Relaxed surfaces of LiCaMn6V8K16H48 (Fm-3m)

Miller indices refer to the conventional cell with roughly a = 15.7 Å. A slab's termination, or an adsorbate's site, needn't be the most stable one. Unless it was free, the lattice is the bulk crystal's, which may come from another functional.

A (100) slab (2 Ca, 96 H, 32 K, 2 Li, 12 Mn and 16 V atoms, net moment 82 μB), relaxed in r2SCAN+rVV10 with the first 79 atoms held:
160
Lattice="11.1229 0 0 0 11.1229 0 0 0 29.337" pbc="T T F"
Mn 0 0 11.662
V 5.561 0 11.713
H 1.407 1.407 11.711
H 4.179 1.383 11.713
H 6.944 1.383 11.713
H 9.716 1.407 11.711
V 2.781 2.781 11.713
V 8.342 2.781 11.713
H 1.383 4.179 11.713
H 4.154 4.154 11.714
H 6.968 4.154 11.714
H 9.74 4.179 11.713
V 0 5.561 11.713
H 1.383 6.944 11.713
H 9.74 6.944 11.713
H 4.154 6.968 11.714
H 6.968 6.968 11.714
V 2.781 8.342 11.713
V 8.342 8.342 11.713
H 1.407 9.716 11.711
H 4.179 9.74 11.713
H 6.944 9.74 11.713
H 9.716 9.716 11.711
Mn 5.561 5.561 11.763
H 0 0 13.471
K 2.839 0 13.638
K 8.284 0 13.638
K 0 2.839 13.638
H 5.561 5.561 13.562
K 0 8.284 13.638
H 5.561 0 13.668
H 2.782 2.782 13.655
K 5.561 2.799 13.692
H 8.341 2.782 13.655
H 0 5.561 13.668
K 2.799 5.561 13.692
K 8.324 5.561 13.692
H 2.782 8.341 13.655
K 5.561 8.324 13.692
H 8.341 8.341 13.655
Ca 0 0 15.645
V 5.561 0 15.645
H 4.189 1.375 15.645
H 6.934 1.375 15.645
H 1.537 1.537 15.645
H 9.585 1.537 15.645
Mn 2.816 2.816 15.645
Mn 8.307 2.816 15.645
H 4.088 4.088 15.645
H 7.035 4.088 15.645
H 1.375 4.189 15.645
H 9.748 4.189 15.645
V 0 5.561 15.645
Li 5.561 5.561 15.645
H 1.375 6.934 15.645
H 9.748 6.934 15.645
H 4.088 7.035 15.645
H 7.035 7.035 15.645
Mn 2.816 8.307 15.645
Mn 8.307 8.307 15.645
H 1.537 9.585 15.645
H 9.585 9.585 15.645
H 4.189 9.748 15.645
H 6.934 9.748 15.645
H 5.561 0 17.622
H 2.782 2.782 17.635
K 5.561 2.799 17.598
H 8.341 2.782 17.635
H 0 5.561 17.622
K 2.799 5.561 17.598
K 8.324 5.561 17.598
H 2.782 8.341 17.635
K 5.561 8.324 17.598
H 8.341 8.341 17.635
K 2.839 0 17.652
K 8.284 0 17.652
K 0 2.839 17.652
H 5.561 5.561 17.729
K 0 8.284 17.652
Ca 5.561 5.561 7.477
H 1.516 1.516 7.734
H 9.607 1.516 7.734
H 3.999 3.999 7.651
H 7.124 3.999 7.651
H 3.999 7.124 7.651
H 7.124 7.124 7.651
H 1.516 9.607 7.734
H 9.607 9.607 7.734
Li 0 0 7.752
H 4.162 1.387 7.868
H 6.961 1.387 7.868
Mn 2.747 2.747 7.909
Mn 8.375 2.747 7.909
H 1.387 4.162 7.868
H 9.736 4.162 7.868
H 1.387 6.961 7.868
H 9.736 6.961 7.868
Mn 2.747 8.375 7.909
Mn 8.375 8.375 7.909
H 4.162 9.736 7.868
H 6.961 9.736 7.868
V 5.561 0 7.968
V 0 5.561 7.968
K 2.732 0 9.714
K 8.391 0 9.714
K 0 2.732 9.714
K 0 8.391 9.714
H 0 0 9.834
H 5.561 0 9.818
H 2.794 2.794 9.794
K 5.561 2.779 9.761
H 8.329 2.794 9.794
H 0 5.561 9.818
K 2.779 5.561 9.761
H 5.561 5.561 9.792
K 8.344 5.561 9.761
H 2.794 8.329 9.794
K 5.561 8.344 9.761
H 8.329 8.329 9.794
H 0 0 17.827
V 5.561 0 19.566
H 1.412 1.412 19.62
H 4.178 1.388 19.581
H 6.945 1.388 19.581
H 9.71 1.412 19.62
V 2.783 2.783 19.587
V 8.34 2.783 19.587
H 1.388 4.178 19.581
H 4.152 4.152 19.595
H 6.971 4.152 19.595
H 9.735 4.178 19.581
V 0 5.561 19.566
Mn 5.561 5.561 19.563
H 1.388 6.945 19.581
H 9.735 6.945 19.581
H 4.152 6.971 19.595
H 6.971 6.971 19.595
V 2.783 8.34 19.587
V 8.34 8.34 19.587
H 1.412 9.71 19.62
H 4.178 9.735 19.581
H 6.945 9.735 19.581
H 9.71 9.71 19.62
Mn 0 0 19.66
H 5.561 5.561 21.425
H 0 0 21.523
K 2.804 0 21.534
H 5.561 0 21.453
K 8.319 0 21.534
K 0 2.804 21.534
H 2.785 2.785 21.489
K 5.561 2.777 21.507
H 8.338 2.785 21.489
H 0 5.561 21.453
K 2.777 5.561 21.507
K 8.346 5.561 21.507
K 0 8.319 21.534
H 2.785 8.338 21.489
K 5.561 8.346 21.507
H 8.338 8.338 21.489

A (100) slab (2 Ca, 96 H, 32 K, 2 Li, 12 Mn and 16 V atoms, net moment 82.4 μB), relaxed in r2SCAN+rVV10 with the first 64 atoms held:
160
Lattice="11.1229 0 0 0 11.1229 0 0 0 31.2901" pbc="T T F"
Ca 0 0 13.692
V 5.561 0 13.692
H 4.189 1.375 13.692
H 6.934 1.375 13.692
H 1.537 1.537 13.692
H 9.585 1.537 13.692
Mn 2.816 2.816 13.692
Mn 8.307 2.816 13.692
H 4.088 4.088 13.692
H 7.035 4.088 13.692
H 1.375 4.189 13.692
H 9.748 4.189 13.692
V 0 5.561 13.692
Li 5.561 5.561 13.692
H 1.375 6.934 13.692
H 9.748 6.934 13.692
H 4.088 7.035 13.692
H 7.035 7.035 13.692
Mn 2.816 8.307 13.692
Mn 8.307 8.307 13.692
H 1.537 9.585 13.692
H 9.585 9.585 13.692
H 4.189 9.748 13.692
H 6.934 9.748 13.692
K 5.561 2.799 15.645
K 2.799 5.561 15.645
K 8.324 5.561 15.645
K 5.561 8.324 15.645
K 2.839 0 15.699
H 5.561 0 15.669
K 8.284 0 15.699
K 0 2.839 15.699
H 2.782 2.782 15.682
H 8.341 2.782 15.682
H 0 5.561 15.669
K 0 8.284 15.699
H 2.782 8.341 15.682
H 8.341 8.341 15.682
H 5.561 5.561 15.775
H 0 0 15.866
V 5.561 0 17.624
H 1.407 1.407 17.626
H 4.179 1.383 17.624
H 6.944 1.383 17.624
H 9.716 1.407 17.626
V 2.781 2.781 17.624
V 8.342 2.781 17.624
H 1.383 4.179 17.624
H 4.154 4.154 17.623
H 6.968 4.154 17.623
H 9.74 4.179 17.624
V 0 5.561 17.624
Mn 5.561 5.561 17.574
H 1.383 6.944 17.624
H 9.74 6.944 17.624
H 4.154 6.968 17.623
H 6.968 6.968 17.623
V 2.781 8.342 17.624
V 8.342 8.342 17.624
H 1.407 9.716 17.626
H 4.179 9.74 17.624
H 6.944 9.74 17.624
H 9.716 9.716 17.626
Mn 0 0 17.675
K 5.561 2.571 7.731
K 5.561 8.552 7.731
K 0 2.701 7.755
K 2.765 5.561 7.82
K 8.358 5.561 7.82
K 0 8.422 7.755
H 2.783 2.89 7.903
H 8.34 2.89 7.903
H 0 5.561 7.897
H 5.561 5.561 7.934
H 2.783 8.233 7.903
H 8.34 8.233 7.903
H 5.561 0 8.016
H 0 0 8.112
V 2.777 2.732 9.728
V 8.346 2.732 9.728
Mn 5.561 5.561 9.733
V 2.777 8.391 9.728
V 8.346 8.391 9.728
Mn 0 0 9.772
V 5.561 0 9.798
H 4.199 1.412 9.814
H 6.924 1.412 9.814
H 1.387 4.144 9.756
H 4.11 4.128 9.781
H 7.013 4.128 9.781
H 9.736 4.144 9.756
V 0 5.561 9.769
H 1.387 6.979 9.756
H 4.11 6.995 9.781
H 7.013 6.995 9.781
H 9.736 6.979 9.756
H 4.199 9.711 9.814
H 6.924 9.711 9.814
H 1.314 1.409 9.885
H 9.809 1.409 9.885
H 1.314 9.714 9.885
H 9.809 9.714 9.885
H 0 0 11.504
H 5.561 5.561 11.531
K 2.853 0 11.682
K 8.27 0 11.682
H 2.783 2.779 11.671
K 5.561 2.822 11.741
H 8.34 2.779 11.671
K 0 2.865 11.718
H 0 5.561 11.735
K 2.814 5.561 11.741
K 8.309 5.561 11.741
K 0 8.257 11.718
H 2.783 8.344 11.671
K 5.561 8.301 11.741
H 8.34 8.344 11.671
H 5.561 0 11.76
H 5.561 0 19.522
H 0 5.561 19.497
K 2.784 5.561 19.548
K 8.339 5.561 19.548
H 0 0 19.555
K 2.764 0 19.586
K 8.359 0 19.586
K 0 2.748 19.59
H 2.775 2.779 19.568
K 5.561 2.769 19.593
H 8.348 2.779 19.568
H 5.561 5.561 19.58
H 2.775 8.343 19.568
H 8.348 8.343 19.568
K 0 8.375 19.59
K 5.561 8.353 19.593
V 0 5.561 21.33
V 5.561 0 21.395
Mn 2.706 2.819 21.419
Mn 8.417 2.819 21.419
H 1.354 4.201 21.43
H 9.769 4.201 21.43
H 1.354 6.922 21.43
H 9.769 6.922 21.43
Mn 2.706 8.304 21.419
Mn 8.417 8.304 21.419
Li 0 0 21.46
H 4.172 1.343 21.526
H 6.951 1.343 21.526
H 4.172 9.78 21.526
H 6.951 9.78 21.526
H 1.542 1.493 21.846
H 9.581 1.493 21.846
H 3.996 3.999 21.816
H 7.126 3.999 21.816
H 3.996 7.124 21.816
H 7.126 7.124 21.816
H 1.542 9.63 21.846
H 9.581 9.63 21.846
Ca 5.561 5.561 21.86
K 2.975 0 23.475
K 8.148 0 23.475
